Relaxed structures from a DFT study of these cases:
- the reaction Al* + CH3OH(g) → Al(OCH3)* + H* (on O) at a top Al atom (originally bonded to 3 O) on bare α-Al2O3(0001)
- a top Al atom (originally bonded to 3 O) carrying 1 OCH3 (the surface has 1 H on its O atoms) on bare α-Al2O3(0001)

They can include metastable forms and reference structures, such as a clean host or a free molecule. Learned potentials proposed many of the starting structures, and made any amorphous part.

A slab (Al56CH4O85), relaxed in r2SCAN+rVV10 with the first 35 atoms held:
146
Lattice="12.5758 0 0 -6.2879 10.891 0 0 0 27.5" pbc="T T F"
Al 0.001 0 6
Al 8.085 1.556 6
Al 3.594 3.112 6
Al -0.897 4.668 6
Al 7.187 6.224 6
Al 2.696 7.78 6
Al -1.796 9.335 6
O 11.002 0.59 6.137
O 1.299 1.069 6.137
O 3.871 1.453 6.137
O 6.511 2.146 6.137
O 9.383 2.625 6.137
O -0.621 3.009 6.137
O 2.019 3.702 6.137
O 4.892 4.181 6.137
O 7.464 4.565 6.137
O -2.472 5.258 6.137
O 0.401 5.737 6.137
O 2.972 6.121 6.137
O 5.612 6.814 6.137
O -4.091 7.293 6.137
O -1.519 7.677 6.137
O 1.121 8.369 6.137
O 3.994 8.848 6.137
O 6.565 9.233 6.137
O -3.37 9.925 6.137
O -0.498 10.404 6.137
O 2.074 10.789 6.137
Al 5.391 1.038 7.002
Al 0.899 2.594 7.002
Al 8.984 4.149 7.002
Al 4.492 5.705 7.002
Al 0.001 7.261 7.002
Al -4.491 8.817 7.002
Al 3.594 10.373 7.002
Al 2.696 0.522 7.284
Al 10.778 2.077 7.285
Al 6.289 3.628 7.285
Al 1.797 5.186 7.283
Al -2.693 6.739 7.281
Al 5.388 8.299 7.284
Al 0.901 9.855 7.283
O 4.27 0.06 8.286
O 6.789 0.559 8.281
O 9.595 0.925 8.274
O -0.216 1.62 8.278
O 2.299 2.117 8.281
O 5.098 2.487 8.281
O 7.865 3.178 8.282
O 10.383 3.675 8.278
O 0.611 4.049 8.279
O 3.378 4.729 8.282
O 5.89 5.225 8.279
O 8.693 5.607 8.28
O -1.11 6.29 8.276
O 1.406 6.785 8.28
O 4.206 7.156 8.281
O 6.975 7.84 8.285
O -3.089 8.343 8.287
O -0.283 8.715 8.277
O 2.484 9.394 8.28
O 5.004 9.892 8.288
O -4.781 10.266 8.286
Al -0.001 0.012 9.181
Al 8.088 1.554 9.175
Al 3.591 3.112 9.179
Al -0.9 4.671 9.173
Al 7.182 6.211 9.161
Al 2.701 7.779 9.178
Al -1.784 9.339 9.174
Al 5.39 1.043 9.589
Al 0.892 2.602 9.586
Al 8.981 4.135 9.616
Al 4.485 5.698 9.589
Al 0.017 7.26 9.575
Al -4.493 8.816 9.558
Al 3.592 10.372 9.587
O 9.196 2.499 10.44
O 8.369 0.095 10.477
O 11.178 0.472 10.48
O 1.107 0.981 10.472
O 3.875 1.661 10.48
O 6.68 2.035 10.475
O -0.62 3.224 10.468
O 2.188 3.594 10.478
O 4.71 4.086 10.485
O 7.479 4.799 10.489
O -2.3 5.165 10.452
O 0.207 5.651 10.481
O 2.978 6.328 10.479
O 5.784 6.702 10.469
O 8.308 7.196 10.495
O -1.499 7.894 10.456
O 1.295 8.258 10.478
O 3.811 8.751 10.48
O 6.603 9.42 10.511
O -3.222 9.796 10.509
O -0.695 10.308 10.479
Al -2.65 6.747 11.373
Al 2.687 0.542 11.485
Al 10.752 2.098 11.476
Al 6.314 3.624 11.502
Al 1.781 5.185 11.476
Al 5.379 8.291 11.486
Al 0.9 9.858 11.476
Al 7.15 6.202 11.726
Al 12.559 0.024 11.767
Al 8.086 1.578 11.754
Al 3.598 3.121 11.759
Al -0.943 4.653 11.764
Al 2.69 7.776 11.76
Al -1.798 9.335 11.77
Al -4.508 8.846 12.531
O 6.962 0.45 12.615
O 9.597 1.139 12.629
O -0.414 1.544 12.624
O 2.465 2.022 12.623
O 5.112 2.696 12.63
O 7.712 3.103 12.59
O 10.5 3.563 12.573
O 0.596 4.261 12.623
O 3.182 4.638 12.628
O 6.059 5.117 12.632
O -1.329 6.2 12.606
O 1.568 6.669 12.626
O 4.212 7.356 12.626
O 6.804 7.721 12.615
O -2.943 8.182 12.594
O -0.284 8.908 12.623
O 2.292 9.3 12.626
O 5.164 9.782 12.622
O -4.777 10.507 12.621
O -2.199 10.86 12.628
O 8.704 5.739 12.693
Al 5.39 1.039 12.786
Al 0.887 2.607 12.783
Al 4.482 5.698 12.796
Al -0.009 7.247 12.763
Al 3.587 10.373 12.775
Al 9 3.99 13.321
H 8.857 6.282 13.482
O 9.04 4.299 14.999
H -1.64 3.579 15.476
C 9.99 3.889 15.943
H 9.617 3.045 16.536
H -2.363 4.709 16.635

A slab (Al56CH4O85), relaxed in r2SCAN+rVV10 with the first 35 atoms held:
146
Lattice="12.5758 0 0 -6.2879 10.891 0 0 0 27.5" pbc="T T F"
Al 0.001 0 6
Al 8.085 1.556 6
Al 3.594 3.112 6
Al -0.897 4.668 6
Al 7.187 6.224 6
Al 2.696 7.78 6
Al -1.796 9.335 6
O 11.002 0.59 6.137
O 1.299 1.069 6.137
O 3.871 1.453 6.137
O 6.511 2.146 6.137
O 9.383 2.625 6.137
O -0.621 3.009 6.137
O 2.019 3.702 6.137
O 4.892 4.181 6.137
O 7.464 4.565 6.137
O -2.472 5.258 6.137
O 0.401 5.737 6.137
O 2.972 6.121 6.137
O 5.612 6.814 6.137
O -4.091 7.293 6.137
O -1.519 7.677 6.137
O 1.121 8.369 6.137
O 3.994 8.848 6.137
O 6.565 9.233 6.137
O -3.37 9.925 6.137
O -0.498 10.404 6.137
O 2.074 10.789 6.137
Al 5.391 1.038 7.002
Al 0.899 2.594 7.002
Al 8.984 4.149 7.002
Al 4.492 5.705 7.002
Al 0.001 7.261 7.002
Al -4.491 8.817 7.002
Al 3.594 10.373 7.002
Al 2.696 0.522 7.284
Al 10.778 2.077 7.285
Al 6.289 3.628 7.285
Al 1.797 5.186 7.283
Al -2.693 6.739 7.281
Al 5.388 8.299 7.284
Al 0.901 9.855 7.283
O 4.27 0.06 8.286
O 6.789 0.559 8.281
O 9.595 0.925 8.274
O -0.216 1.62 8.278
O 2.299 2.117 8.281
O 5.098 2.487 8.281
O 7.865 3.178 8.283
O 10.383 3.675 8.278
O 0.611 4.049 8.279
O 3.378 4.729 8.282
O 5.89 5.225 8.279
O 8.693 5.607 8.28
O -1.11 6.29 8.276
O 1.406 6.785 8.28
O 4.206 7.156 8.281
O 6.975 7.84 8.285
O -3.089 8.343 8.287
O -0.283 8.715 8.277
O 2.484 9.394 8.28
O 5.004 9.892 8.289
O -4.781 10.266 8.286
Al 0 0.012 9.181
Al 8.088 1.554 9.175
Al 3.591 3.112 9.179
Al -0.9 4.671 9.173
Al 7.182 6.211 9.161
Al 2.702 7.779 9.178
Al -1.784 9.339 9.174
Al 5.39 1.043 9.589
Al 0.892 2.602 9.586
Al 8.981 4.135 9.616
Al 4.486 5.698 9.589
Al 0.018 7.26 9.575
Al -4.493 8.816 9.557
Al 3.592 10.372 9.587
O 9.196 2.499 10.44
O 8.369 0.095 10.477
O 11.178 0.472 10.479
O 1.107 0.98 10.472
O 3.875 1.661 10.48
O 6.68 2.035 10.474
O -0.62 3.224 10.468
O 2.189 3.594 10.477
O 4.71 4.086 10.485
O 7.479 4.799 10.489
O -2.3 5.166 10.452
O 0.207 5.651 10.48
O 2.978 6.328 10.479
O 5.784 6.702 10.469
O 8.309 7.196 10.496
O -1.499 7.894 10.455
O 1.295 8.258 10.478
O 3.812 8.751 10.48
O 6.603 9.42 10.511
O -3.222 9.796 10.509
O -0.694 10.308 10.478
Al -2.65 6.748 11.372
Al 2.687 0.542 11.485
Al 10.752 2.098 11.476
Al 6.314 3.624 11.502
Al 1.781 5.185 11.476
Al 5.379 8.291 11.486
Al 0.9 9.858 11.476
Al 7.15 6.201 11.727
Al 12.559 0.025 11.767
Al 8.086 1.578 11.754
Al 3.598 3.121 11.759
Al -0.943 4.653 11.764
Al 2.69 7.776 11.759
Al -1.798 9.336 11.77
Al -4.508 8.846 12.529
O 6.962 0.45 12.615
O 9.597 1.139 12.629
O -0.414 1.544 12.624
O 2.465 2.022 12.623
O 5.112 2.696 12.63
O 7.712 3.103 12.59
O 10.5 3.563 12.574
O 0.596 4.262 12.623
O 3.182 4.638 12.628
O 6.059 5.117 12.632
O -1.329 6.201 12.606
O 1.568 6.669 12.626
O 4.212 7.357 12.626
O 6.804 7.721 12.615
O -2.942 8.182 12.594
O -0.284 8.908 12.622
O 2.292 9.3 12.626
O 5.164 9.782 12.622
O -4.777 10.507 12.621
O -2.199 10.86 12.628
O 8.704 5.739 12.695
Al 5.39 1.039 12.786
Al 0.887 2.607 12.784
Al 4.482 5.698 12.795
Al -0.009 7.248 12.763
Al 3.587 10.373 12.775
Al 9 3.99 13.321
H 8.859 6.284 13.482
O 9.039 4.295 15
H -1.669 3.52 15.497
C 9.957 3.835 15.952
H 9.554 2.981 16.51
H -2.397 4.628 16.675

A slab (Al56CH4O85), relaxed in r2SCAN+rVV10 with the first 35 atoms held:
146
Lattice="12.5758 0 0 -6.2879 10.891 0 0 0 27.5" pbc="T T F"
Al 0.001 0 6
Al 8.085 1.556 6
Al 3.594 3.112 6
Al -0.897 4.668 6
Al 7.187 6.224 6
Al 2.696 7.78 6
Al -1.796 9.335 6
O 11.002 0.59 6.137
O 1.299 1.069 6.137
O 3.871 1.453 6.137
O 6.511 2.146 6.137
O 9.383 2.625 6.137
O -0.621 3.009 6.137
O 2.019 3.702 6.137
O 4.892 4.181 6.137
O 7.464 4.565 6.137
O -2.472 5.258 6.137
O 0.401 5.737 6.137
O 2.972 6.121 6.137
O 5.612 6.814 6.137
O -4.091 7.293 6.137
O -1.519 7.677 6.137
O 1.121 8.369 6.137
O 3.994 8.848 6.137
O 6.565 9.233 6.137
O -3.37 9.925 6.137
O -0.498 10.404 6.137
O 2.074 10.789 6.137
Al 5.391 1.038 7.002
Al 0.899 2.594 7.002
Al 8.984 4.149 7.002
Al 4.492 5.705 7.002
Al 0.001 7.261 7.002
Al -4.491 8.817 7.002
Al 3.594 10.373 7.002
Al 2.699 0.517 7.284
Al 10.776 2.076 7.281
Al 6.291 3.631 7.285
Al 1.8 5.189 7.284
Al -2.696 6.743 7.285
Al 5.39 8.296 7.283
Al 0.899 9.855 7.283
O 4.278 0.064 8.28
O 6.795 0.56 8.279
O 9.597 0.928 8.275
O -0.212 1.617 8.287
O 2.3 2.121 8.287
O 5.106 2.49 8.278
O 7.874 3.174 8.277
O 10.392 3.672 8.28
O 0.607 4.043 8.285
O 3.37 4.723 8.29
O 5.885 5.232 8.274
O 8.702 5.604 8.282
O -1.115 6.291 8.28
O 1.4 6.783 8.281
O 4.199 7.155 8.28
O 6.972 7.846 8.28
O -3.089 8.347 8.281
O -0.287 8.713 8.282
O 2.48 9.393 8.28
O 4.995 9.89 8.276
O -4.778 10.278 8.288
Al 8.09 1.557 9.173
Al 3.607 3.105 9.182
Al -0.906 4.681 9.162
Al 7.184 6.223 9.173
Al 2.693 7.773 9.178
Al -1.794 9.339 9.179
Al 6.283 10.878 9.175
Al 5.403 1.04 9.588
Al 0.899 2.596 9.551
Al 8.973 4.158 9.616
Al 4.492 5.706 9.588
Al -0.002 7.271 9.589
Al -4.485 8.816 9.589
Al 3.583 10.358 9.575
O 7.449 4.791 10.44
O 8.383 0.107 10.478
O 11.18 0.462 10.453
O 1.114 1.013 10.516
O 3.891 1.665 10.471
O 6.699 2.039 10.468
O 9.219 2.52 10.45
O -0.614 3.208 10.497
O 2.155 3.573 10.518
O 4.701 4.086 10.48
O -2.278 5.126 10.491
O 0.216 5.646 10.47
O 2.977 6.327 10.48
O 5.78 6.709 10.476
O 8.304 7.204 10.473
O -1.511 7.882 10.486
O 1.297 8.26 10.479
O 3.81 8.752 10.477
O 6.581 9.454 10.479
O -3.192 9.82 10.482
O -0.675 10.31 10.476
Al 10.762 2.029 11.374
Al 2.724 0.517 11.49
Al 6.327 3.643 11.479
Al 1.795 5.201 11.491
Al -2.714 6.725 11.5
Al 5.392 8.296 11.476
Al 0.906 9.87 11.475
Al -0.902 4.71 11.73
Al 0.001 0.001 11.773
Al 8.097 1.603 11.765
Al 3.628 3.115 11.771
Al 7.203 6.215 11.75
Al 2.695 7.786 11.759
Al -1.789 9.33 11.76
Al 0.935 2.593 12.471
O 6.987 0.466 12.622
O 9.628 1.159 12.604
O -0.425 1.57 12.589
O 2.508 1.997 12.619
O 5.143 2.699 12.625
O 7.728 3.13 12.574
O 0.588 4.25 12.612
O 3.197 4.642 12.622
O 6.071 5.124 12.628
O 8.71 5.781 12.587
O -1.295 6.197 12.636
O 1.571 6.678 12.627
O 4.214 7.368 12.626
O 6.79 7.751 12.614
O -2.914 8.231 12.633
O -0.268 8.929 12.628
O 2.298 9.31 12.626
O 5.162 9.794 12.623
O -4.764 10.478 12.627
O -2.171 10.86 12.626
O 10.496 3.586 12.694
Al 5.411 1.043 12.8
Al 4.497 5.71 12.782
Al -0.001 7.272 12.792
Al -4.489 8.817 12.785
Al 3.587 10.385 12.775
Al 8.837 4.223 13.323
H -1.662 3.194 13.477
O 9.076 4.138 15.01
H -3.419 6.155 15.524
C 8.953 5.165 15.956
H 7.943 5.188 16.386
H 9.66 5.006 16.776
